Relaxed structures: P21/m Nb2Se3(10-1) on Fm-3m Xe(110)

3 cells of Nb2Se3(10-1) on 4 of Xe(110), with [111] along [1-1-1]; the film is strained by +2.4% and +0.3% in the plane and −0.7% along its normal. The learned potential PET-MAD placed the film on the substrate, for up to three pairs of terminations. DFT then relaxed up to 6 Å on each side of the interface, with the rest of the substrate held and the rest of the film rigid, and the same atoms of each slab alone.

The interface (24 Nb, 36 Se and 36 Xe atoms), relaxed in r2SCAN+rVV10:
96
Lattice="8.6563 6.1209 0 -8.6563 6.1209 0 0 0 44.8" pbc="T T F"
Xe -4.349 6.123 7.062
Xe -0.021 6.123 7.062
Xe 4.308 6.123 7.062
Xe 8.636 6.123 7.062
Xe -2.188 3.061 9.32
Xe 2.14 3.061 9.32
Xe -2.188 9.181 9.32
Xe 2.14 9.181 9.32
Xe -4.354 6.117 11.53
Xe -0.026 6.117 11.53
Xe 4.302 6.117 11.53
Xe 8.63 6.117 11.53
Xe -2.164 3.061 13.752
Xe 2.164 3.061 13.752
Xe -2.164 9.181 13.752
Xe 2.164 9.181 13.752
Xe 0 0 15.916
Xe -4.328 6.121 15.916
Xe 0 6.121 15.916
Xe 4.328 6.121 15.916
Xe -2.164 3.061 18.08
Xe 2.164 3.061 18.08
Xe -2.164 9.181 18.08
Xe 2.164 9.181 18.08
Xe -8.625 6.102 20.334
Xe -4.29 6.09 20.294
Xe 0.018 6.092 20.309
Xe 4.34 6.101 20.317
Xe -2.114 2.95 22.621
Xe 2.217 3.039 22.559
Xe 2.261 9.145 22.59
Xe -2.091 9.227 22.559
Xe 0.087 6.046 24.646
Xe -4.2 6.204 24.613
Xe 0.079 12.087 24.892
Xe 4.453 6.009 25.204
Se 1.387 1.697 28.123
Se -1.454 3.617 28.207
Se -1.077 7.362 28.204
Se 1.783 5.316 28.259
Se -3.975 9.352 28.267
Se -4.499 5.684 28.355
Se 6.809 6.254 28.628
Se 3.955 8.301 28.626
Se 1.018 10.358 28.618
Nb 4.305 5.768 29.047
Nb 1.456 7.846 29.072
Nb -1.481 9.875 29.078
Nb -0.534 5.349 29.81
Nb -3.118 7.184 29.835
Nb 2.424 3.19 29.884
Nb -3.236 4.128 29.939
Nb -0.32 1.937 30.026
Nb -6.525 6.305 30.032
Nb 6.318 5.575 31.117
Nb 3.433 7.661 31.116
Nb 0.55 9.689 31.126
Se 3.794 5.114 31.431
Se 0.92 7.16 31.44
Se -5.076 7.748 31.528
Se -1.957 9.166 31.452
Se 0.602 3.735 31.561
Se -2.628 2.109 31.745
Se -2.231 5.696 31.656
Se -5.533 4.158 31.753
Se -8.427 6.189 31.832
Se 6.251 5.499 34.084
Se 3.366 7.54 34.084
Se 0.48 9.58 34.084
Se 2.982 3.943 34.248
Se 0.097 5.983 34.248
Se -2.789 8.024 34.248
Se -0.167 2.549 34.419
Se -3.052 4.589 34.419
Se -5.938 6.63 34.419
Nb -2.69 2.04 34.707
Nb -5.575 4.08 34.707
Nb -8.461 6.12 34.707
Nb 4.09 5.5 35.894
Nb 1.204 7.54 35.894
Nb -1.681 9.58 35.894
Nb 1.235 4.539 36.015
Nb -1.651 6.579 36.015
Nb -4.536 8.62 36.015
Nb -0.651 1.868 36.754
Nb -3.537 3.908 36.754
Nb -6.422 5.948 36.754
Se 5.515 7.525 37.219
Se 2.63 9.565 37.219
Se -0.256 11.606 37.219
Se 1.865 2.36 37.554
Se -1.021 4.401 37.554
Se -3.906 6.441 37.554
Se 5.221 4.043 37.697
Se 2.336 6.083 37.697
Se -0.55 8.123 37.697

The strained slab of P21/m Nb2Se3(10-1) alone (24 Nb and 36 Se atoms), relaxed in r2SCAN+rVV10:
60
Lattice="8.6563 6.1209 0 -8.6563 6.1209 0 0 0 23.04" pbc="T T F"
Se 1.395 1.664 6.744
Se -1.065 7.351 6.799
Se -1.464 3.594 6.882
Se 1.791 5.301 6.872
Se -4.486 5.707 6.913
Se -3.974 9.36 6.875
Se 6.803 6.236 7.245
Se 3.951 8.287 7.246
Se 1.024 10.338 7.233
Nb 4.296 5.758 7.687
Nb 1.454 7.826 7.69
Nb -1.473 9.857 7.698
Nb -0.549 5.368 8.431
Nb -3.112 7.187 8.438
Nb 2.445 3.158 8.501
Nb -3.296 4.163 8.546
Nb -6.509 6.264 8.65
Nb -0.296 1.88 8.652
Nb 6.332 5.562 9.744
Nb 3.442 7.641 9.743
Nb 0.554 9.676 9.743
Se 3.804 5.093 10.065
Se 0.925 7.143 10.061
Se -5.068 7.726 10.144
Se -1.952 9.149 10.075
Se 0.603 3.716 10.153
Se -2.247 5.691 10.268
Se -2.623 2.088 10.363
Se -5.518 4.142 10.371
Se -8.411 6.167 10.462
Se 6.264 5.482 12.703
Se 3.378 7.523 12.703
Se 0.493 9.563 12.703
Se 2.995 3.926 12.866
Se 0.109 5.966 12.866
Se -2.776 8.007 12.866
Se -0.154 2.532 13.037
Se -3.04 4.572 13.037
Se -5.925 6.613 13.037
Nb -2.678 2.023 13.325
Nb -5.563 4.063 13.325
Nb -8.448 6.103 13.325
Nb 4.102 5.483 14.512
Nb 1.217 7.523 14.512
Nb -1.669 9.563 14.512
Nb 1.247 4.522 14.633
Nb -1.638 6.562 14.633
Nb -4.524 8.603 14.633
Nb -0.639 1.851 15.372
Nb -3.524 3.891 15.372
Nb -6.41 5.931 15.372
Se 5.527 7.508 15.837
Se 2.642 9.548 15.837
Se -0.244 11.589 15.837
Se 1.877 2.343 16.173
Se -1.008 4.384 16.173
Se -3.894 6.424 16.173
Se 5.234 4.026 16.315
Se 2.348 6.066 16.315
Se -0.537 8.106 16.315
